Relaxed structures from a DFT study of interstitial F in amorphous In-Ga oxide (In:Ga = 1:2)

They can include metastable forms and reference structures, such as a clean host or a free molecule. Learned potentials proposed many of the starting structures, and made any amorphous part.

A periodic cell (FGa48In24O108, charge -1), relaxed in r2SCAN:
181
Lattice="13.1035 0 0 0 13.1035 0 0 0 13.1035" pbc="T T T"
O 3.135 9.998 0.033
O 5.468 1.156 0.063
O 3.065 12.867 0.058
In 9.315 10.382 0.152
Ga 4.544 6.136 0.288
O 0.72 8.276 0.449
O 6.472 6.548 0.836
O 8.576 8.551 0.842
O 0.569 11.198 0.851
O 5.956 9.501 1.015
O 10.759 0.732 1.091
Ga 3.295 1.299 1.085
O 6.022 3.502 1.133
O 9.695 6.036 1.217
O 3.647 7.763 1.224
O 8.604 2.827 1.254
In 7.796 4.867 1.288
O 11.385 3.549 1.358
Ga 11.718 5.37 1.434
In 6.928 1.598 1.535
Ga 4.198 9.53 1.524
O 11.063 9.984 1.514
Ga 6.957 8.112 1.712
O 9.09 11.729 1.679
Ga 0.185 2.897 1.797
Ga 10.236 2.32 2.037
O 4.285 5.353 1.987
O 1.741 1.88 2.064
In 10.163 8.007 2.141
O 12.001 6.998 2.296
Ga 0.558 7.837 2.271
In 11.06 12.045 2.323
O 0.275 4.68 2.384
O 4.187 0.982 2.62
O 6.85 12.922 2.56
Ga 5.272 3.896 2.822
In 1.299 11.094 2.84
O 3.264 10.201 2.924
F 12.258 1.819 2.992
Ga 3.608 6.766 2.988
O 1.771 6.802 3.191
Ga 8.148 11.87 3.235
O 7.716 7.764 3.326
O 0.287 9.322 3.312
O 6.929 4.929 3.397
O 4.894 8.165 3.467
O 12.692 12.225 3.477
Ga 2.78 1.624 3.722
O 6.464 2.406 3.678
O 9.589 2.31 3.773
O 3.747 3.33 3.765
O 2.1 12.728 3.885
Ga 0.573 5.463 4.048
In 5.611 0.45 4.111
O 10.137 8.684 4.136
O 7.541 10.427 4.205
O 9.762 12.343 4.179
In 6.268 6.685 4.485
Ga 4.299 9.627 4.501
O 4.31 5.994 4.642
In 8.026 3.489 4.726
O 4.94 11.449 4.743
Ga 0.379 0.165 4.809
Ga 8.402 8.844 4.815
O 1.363 1.822 4.929
In 12.072 8.938 4.885
O 12.44 4.097 4.986
O 12.803 6.839 5.025
Ga 3.62 4.415 5.237
O 9.751 5.166 5.218
In 10.193 1.088 5.316
O 1.802 4.723 5.348
O 3.994 0.963 5.367
O 7.151 12.863 5.439
O 2.836 9.858 5.668
O 11.611 10.837 5.737
In 3.052 12.064 5.65
Ga 0.733 3.254 5.824
Ga 6.506 11.052 5.757
Ga 9.902 11.345 5.826
O 7.68 7.443 5.915
O 5.693 9.249 5.885
O 12.143 0.947 5.962
Ga 11.33 4.896 6.184
O 1.009 12.235 6.272
O 8.694 2.173 6.402
O 7.282 4.776 6.387
O 8.824 9.98 6.412
Ga 8.699 5.987 6.464
O 4.624 3.698 6.572
Ga 0.365 7.123 6.752
O 12.87 8.836 6.833
Ga 4.54 1.876 6.856
O 9.518 12.764 6.917
Ga 7.713 0.481 7.092
O 2.15 7.441 7.191
O 5.107 6.52 7.301
Ga 5.811 8.285 7.44
Ga 2.66 9.252 7.366
In 12.925 10.921 7.376
O 12.556 5.719 7.484
O 0.488 2.848 7.601
O 10.721 3.871 7.607
O 6.752 11.339 7.633
O 3.651 12.005 7.613
O 6.044 1.214 7.659
Ga 12.705 1.249 7.74
Ga 6.157 4.995 7.833
O 9.7 6.287 7.943
Ga 3.367 6.307 7.961
O 3.205 1.66 8.15
O 2.515 4.715 8.148
Ga 9.559 2.512 8.16
Ga 8.307 10.202 8.233
O 4.231 8.981 8.358
O 1.514 10.162 8.505
O 11.086 1.419 8.558
O 7.177 8.745 8.559
Ga 2.617 0.003 8.721
O 0.697 0.075 8.787
O 8.38 1.153 8.821
In 0.509 4.539 8.918
O 11.685 11.335 9.029
In 5.115 11.357 9.011
O 5.607 3.792 9.064
O 9.801 9.147 9.095
Ga 10.452 4.947 9.19
O 7.09 6.009 9.179
In 3.59 3.322 9.342
In 8.686 7.425 9.39
O 8.731 11.475 9.527
In 10.253 12.914 9.491
O 9.095 3.703 9.615
In 6.519 1.896 9.652
O 3.685 6.606 9.756
O 0.736 6.366 10.126
Ga 11.019 9.998 10.128
O 3.467 12.243 10.128
O 11.985 4.175 10.173
Ga 1.163 9.803 10.244
Ga 4.167 8.414 10.279
O 6.192 12.847 10.368
O 10.271 6.322 10.545
O 5.225 9.948 10.564
Ga 0.404 0.018 10.681
O 2.075 4.027 10.69
O 12.617 9.043 10.709
O 4.607 2.117 10.764
Ga 2.355 5.908 10.873
O 1.742 1.194 11.002
O 2.417 8.688 10.978
Ga 7.797 12.191 10.96
O 11.794 0.324 11.134
In 6.521 5.922 11.145
In 12.196 6.923 11.26
O 0.998 11.383 11.257
O 9.138 0.243 11.426
Ga 8.75 3.447 11.439
O 7.972 7.658 11.431
O 7.098 2.711 11.515
In 4.434 0.192 11.597
O 5.147 7.559 11.733
O 10.807 10.714 11.832
Ga 1.855 2.7 12.007
O 10.369 2.734 12.016
Ga 11.945 3.727 12.019
In 6.486 9.161 12.026
O 5.049 4.833 12.071
O 8.318 5.114 12.222
O 7.629 10.857 12.171
Ga 10.562 0.891 12.379
Ga 5.274 2.983 12.444
Ga 9.392 6.811 12.447
O 2.725 6.344 12.567
O 10.899 7.948 12.618
O 12.148 5.415 12.722
Ga 2.015 11.436 12.845
O 0.25 2.847 12.899
Ga 2.452 8.191 12.863
In 12.344 9.73 12.977
O 3.35 2.763 13.061

A periodic cell (FGa48In24O108, charge -1), relaxed in HSE06:
181
Lattice="13.1035 0 0 0 13.1035 0 0 0 13.1035" pbc="T T T"
O 3.152 9.994 0.034
O 5.506 1.169 0.059
In 9.317 10.388 0.147
O 3.087 12.868 0.053
Ga 4.536 6.13 0.296
O 0.731 8.291 0.457
O 6.484 6.542 0.825
O 8.604 8.563 0.847
O 0.599 11.189 0.844
O 5.957 9.487 0.996
O 10.725 0.727 1.088
Ga 3.284 1.293 1.095
O 6.031 3.511 1.143
O 9.69 6.047 1.224
O 3.652 7.756 1.216
O 8.595 2.834 1.274
In 7.803 4.868 1.293
O 11.378 3.553 1.355
Ga 11.713 5.37 1.428
Ga 4.204 9.516 1.53
O 11.075 10.001 1.505
In 6.924 1.613 1.552
Ga 6.979 8.111 1.677
O 9.086 11.699 1.692
Ga 0.187 2.904 1.787
Ga 10.232 2.327 2.037
O 4.294 5.36 1.993
O 1.743 1.884 2.067
In 10.191 8.021 2.121
O 12.005 7 2.278
Ga 0.56 7.837 2.272
In 11.046 12.051 2.327
O 0.262 4.678 2.385
O 4.174 0.959 2.627
O 6.864 12.947 2.581
Ga 5.284 3.906 2.828
In 1.292 11.089 2.837
O 3.259 10.204 2.914
F 12.258 1.821 2.963
Ga 3.605 6.764 2.992
O 1.772 6.793 3.177
Ga 8.144 11.871 3.24
O 7.678 7.798 3.316
O 0.286 9.32 3.315
O 6.939 4.934 3.405
O 4.857 8.169 3.47
O 12.684 12.227 3.462
Ga 2.78 1.617 3.727
O 6.468 2.411 3.688
O 9.597 2.32 3.779
O 3.759 3.319 3.752
O 2.085 12.704 3.903
Ga 0.574 5.457 4.044
In 5.605 0.453 4.117
O 10.136 8.672 4.116
O 7.553 10.445 4.235
O 9.756 12.352 4.176
In 6.264 6.708 4.461
Ga 4.28 9.631 4.503
O 4.329 5.982 4.634
In 8.027 3.495 4.731
Ga 0.374 0.146 4.815
Ga 8.404 8.844 4.808
O 4.925 11.445 4.755
O 1.36 1.806 4.928
In 12.061 8.938 4.871
O 12.45 4.098 4.992
O 12.815 6.843 5.006
Ga 3.626 4.405 5.221
O 9.756 5.152 5.235
In 10.196 1.091 5.309
O 1.809 4.705 5.324
O 3.991 0.952 5.371
O 7.117 12.866 5.463
O 2.832 9.865 5.68
O 11.59 10.823 5.735
In 3.041 12.063 5.666
Ga 0.74 3.245 5.815
Ga 6.484 11.048 5.766
Ga 9.886 11.35 5.824
O 7.696 7.423 5.875
O 5.685 9.226 5.87
O 12.139 0.947 5.958
Ga 11.332 4.877 6.19
O 0.989 12.219 6.28
O 8.705 2.185 6.394
O 7.297 4.763 6.424
O 8.838 9.97 6.42
Ga 8.7 5.982 6.465
O 4.594 3.681 6.56
Ga 0.363 7.12 6.73
O 12.861 8.83 6.805
Ga 4.536 1.874 6.859
O 9.504 12.783 6.887
Ga 7.72 0.538 7.069
O 2.143 7.431 7.183
O 5.112 6.517 7.33
Ga 5.787 8.298 7.442
Ga 2.642 9.241 7.367
In 12.908 10.898 7.363
O 12.557 5.722 7.471
O 0.478 2.853 7.592
O 10.727 3.87 7.617
O 6.707 11.265 7.639
O 3.627 12.009 7.628
O 6.039 1.209 7.663
Ga 12.705 1.251 7.736
Ga 6.185 5.018 7.871
Ga 3.365 6.311 7.968
O 9.684 6.283 7.955
O 3.21 1.667 8.162
Ga 9.571 2.513 8.17
O 2.505 4.724 8.169
Ga 8.291 10.182 8.23
O 4.208 8.959 8.354
O 7.185 8.704 8.537
O 1.485 10.136 8.501
O 11.083 1.399 8.551
Ga 2.614 0.019 8.737
O 0.7 0.098 8.798
O 8.373 1.175 8.809
In 0.503 4.548 8.906
O 5.597 3.773 9.032
O 11.676 11.319 9.018
In 5.107 11.389 9.017
O 9.776 9.146 9.134
Ga 10.454 4.953 9.192
O 7.099 5.989 9.239
In 3.594 3.328 9.337
In 8.682 7.415 9.405
O 8.72 11.494 9.487
In 10.261 12.903 9.49
In 6.516 1.904 9.647
O 9.116 3.705 9.621
O 3.663 6.614 9.76
O 0.722 6.35 10.147
Ga 11.022 9.989 10.133
O 3.488 12.281 10.137
O 11.993 4.176 10.168
Ga 1.159 9.804 10.247
Ga 4.159 8.414 10.274
O 6.197 12.855 10.374
O 10.28 6.327 10.547
O 5.227 9.947 10.531
Ga 0.406 0.019 10.687
O 2.094 4.024 10.694
O 12.619 9.043 10.718
O 4.616 2.133 10.766
Ga 2.35 5.901 10.874
Ga 7.803 12.189 10.939
O 1.73 1.195 11.023
O 2.419 8.701 10.982
O 11.796 0.312 11.139
In 6.539 5.948 11.2
In 12.192 6.923 11.267
O 1.019 11.388 11.253
O 9.154 0.224 11.407
Ga 8.755 3.458 11.435
O 7.977 7.665 11.45
O 7.105 2.728 11.496
In 4.451 0.222 11.605
O 5.156 7.575 11.717
O 10.812 10.694 11.838
Ga 1.865 2.704 12.009
O 10.371 2.733 12.014
Ga 11.947 3.729 12.012
In 6.473 9.181 12.004
O 5.065 4.84 12.088
O 7.649 10.845 12.141
O 8.334 5.117 12.234
Ga 10.56 0.893 12.372
Ga 5.29 2.988 12.446
Ga 9.401 6.816 12.457
O 2.732 6.352 12.559
O 10.912 7.94 12.628
O 12.133 5.414 12.717
Ga 2.041 11.433 12.84
O 0.259 2.868 12.898
Ga 2.457 8.196 12.862
In 12.354 9.735 12.984
O 3.36 2.741 13.061
